Relaxed surfaces of SbNi3 (Cmcm)

Miller indices refer to the conventional cell with roughly a = 3.8 Å, b = 15.1 Å, c = 3.8 Å. A slab's termination, or an adsorbate's site, needn't be the most stable one. Unless it was free, the lattice is the bulk crystal's, which may come from another functional.

A (010) slab (12 Ni and 4 Sb atoms, net moment 2.9 μB), relaxed in r2SCAN:
16
Lattice="3.7242 0 0 0 3.722 0 0 0 27.2117" pbc="T T F"
Sb 0.931 0 7.1
Ni 2.793 1.861 7.404
Ni 2.793 0 8.976
Ni 0.931 1.861 8.995
Ni 0.931 0 10.591
Ni 2.793 1.861 10.566
Ni 0.931 1.861 12.24
Sb 2.793 0 12.41
Sb 0.931 1.861 14.802
Ni 2.793 0 14.971
Ni 0.931 0 16.645
Ni 2.793 1.861 16.621
Ni 2.793 0 18.216
Ni 0.931 1.861 18.236
Ni 0.931 0 19.808
Sb 2.793 1.861 20.111

A (010) slab with F added as an adsorbate (1 F, 48 Ni and 16 Sb atoms, net moment 13.1 μB), relaxed in r2SCAN with the first 32 atoms held:
65
Lattice="-7.4483 0 0 -3.7242 -7.444 0 0 0 27.2117" pbc="T T F"
Sb -6.517 -3.722 5.85
Sb -2.793 -3.722 5.85
Sb -6.517 0 5.85
Sb -2.793 0 5.85
Ni -8.379 -5.583 6.154
Ni -4.655 -5.583 6.154
Ni -4.655 -1.861 6.154
Ni -0.931 -1.861 6.154
Ni -6.517 -5.583 7.745
Ni -2.793 -5.583 7.745
Ni -8.379 -3.722 7.726
Ni -4.655 -3.722 7.726
Ni -6.517 -1.861 7.745
Ni -2.793 -1.861 7.745
Ni -4.655 0 7.726
Ni -0.931 0 7.726
Ni -8.379 -5.583 9.316
Ni -4.655 -5.583 9.316
Ni -6.517 -3.722 9.341
Ni -2.793 -3.722 9.341
Ni -4.655 -1.861 9.316
Ni -0.931 -1.861 9.316
Ni -6.517 0 9.341
Ni -2.793 0 9.341
Ni -6.517 -5.583 10.99
Ni -2.793 -5.583 10.99
Ni -6.517 -1.861 10.99
Ni -2.793 -1.861 10.99
Sb -8.379 -3.722 11.16
Sb -4.655 -3.722 11.16
Sb -4.655 0 11.16
Sb -0.931 0 11.16
Sb -2.793 -5.584 13.543
Sb -6.518 -1.86 13.54
Sb -6.516 -5.578 13.562
Sb -2.797 -1.861 13.56
Ni -8.376 -3.716 13.726
Ni -4.662 -3.726 13.728
Ni -4.645 -0.005 13.719
Ni -0.935 -0.003 13.71
Ni -8.383 -5.596 15.357
Ni -4.648 -5.605 15.376
Ni -6.521 -3.692 15.405
Ni -2.797 -3.732 15.381
Ni -4.678 -1.85 15.373
Ni -0.923 -1.845 15.38
Ni -6.523 -0.003 15.382
Ni -2.774 -0.001 15.416
Ni -8.395 -3.729 16.932
Ni -4.658 -3.724 16.944
Ni -8.39 -7.433 16.976
Ni -10.229 -5.622 16.983
Ni -6.519 -5.565 16.969
Ni -2.802 -1.892 16.96
Ni -6.529 -1.788 17.04
Ni -0.887 -0.005 17.029
Ni -2.799 -3.79 18.539
Ni -6.547 -3.663 18.534
Ni -2.78 -0.022 18.544
Ni -10.14 -7.34 18.721
Sb -4.72 -5.547 18.846
Sb -4.61 -1.906 18.837
Sb -8.305 -5.537 18.86
Sb -0.992 -1.901 18.871
F -7.079 -0.57 20.361

A (010) slab with F added as an adsorbate (1 F, 48 Ni and 16 Sb atoms, net moment 13 μB), relaxed in r2SCAN with the first 32 atoms held:
65
Lattice="-7.4483 0 0 -3.7242 -7.444 0 0 0 27.2117" pbc="T T F"
Sb -6.517 -3.722 5.85
Sb -2.793 -3.722 5.85
Sb -6.517 0 5.85
Sb -2.793 0 5.85
Ni -8.379 -5.583 6.154
Ni -4.655 -5.583 6.154
Ni -4.655 -1.861 6.154
Ni -0.931 -1.861 6.154
Ni -6.517 -5.583 7.745
Ni -2.793 -5.583 7.745
Ni -8.379 -3.722 7.726
Ni -4.655 -3.722 7.726
Ni -6.517 -1.861 7.745
Ni -2.793 -1.861 7.745
Ni -4.655 0 7.726
Ni -0.931 0 7.726
Ni -8.379 -5.583 9.316
Ni -4.655 -5.583 9.316
Ni -6.517 -3.722 9.341
Ni -2.793 -3.722 9.341
Ni -4.655 -1.861 9.316
Ni -0.931 -1.861 9.316
Ni -6.517 0 9.341
Ni -2.793 0 9.341
Ni -6.517 -5.583 10.99
Ni -2.793 -5.583 10.99
Ni -6.517 -1.861 10.99
Ni -2.793 -1.861 10.99
Sb -8.379 -3.722 11.16
Sb -4.655 -3.722 11.16
Sb -4.655 0 11.16
Sb -0.931 0 11.16
Sb -6.517 -5.585 13.542
Sb -2.792 -1.859 13.542
Sb -2.792 -5.58 13.561
Sb -6.516 -1.864 13.561
Ni -8.376 -3.717 13.727
Ni -4.652 -3.727 13.727
Ni -4.665 0 13.719
Ni -0.929 0 13.71
Ni -8.367 -5.594 15.365
Ni -4.661 -5.601 15.377
Ni -6.511 -3.741 15.393
Ni -2.786 -3.703 15.393
Ni -4.643 -1.85 15.365
Ni -0.937 -1.843 15.377
Ni -6.538 0 15.411
Ni -2.788 0 15.385
Ni -8.37 -3.723 16.939
Ni -4.645 -3.721 16.939
Ni -6.518 -5.633 17.006
Ni -2.787 -5.56 16.967
Ni -6.511 -1.885 16.967
Ni -2.794 -1.812 17.006
Ni -4.645 0 16.972
Ni -0.964 0 17.02
Ni -6.499 -3.785 18.536
Ni -2.775 -3.659 18.536
Ni -6.516 0 18.55
Ni -2.864 0 18.704
Sb -8.432 -5.538 18.847
Sb -4.708 -1.906 18.847
Sb -4.588 -5.546 18.854
Sb -8.312 -1.898 18.854
F -2.46 0 20.503
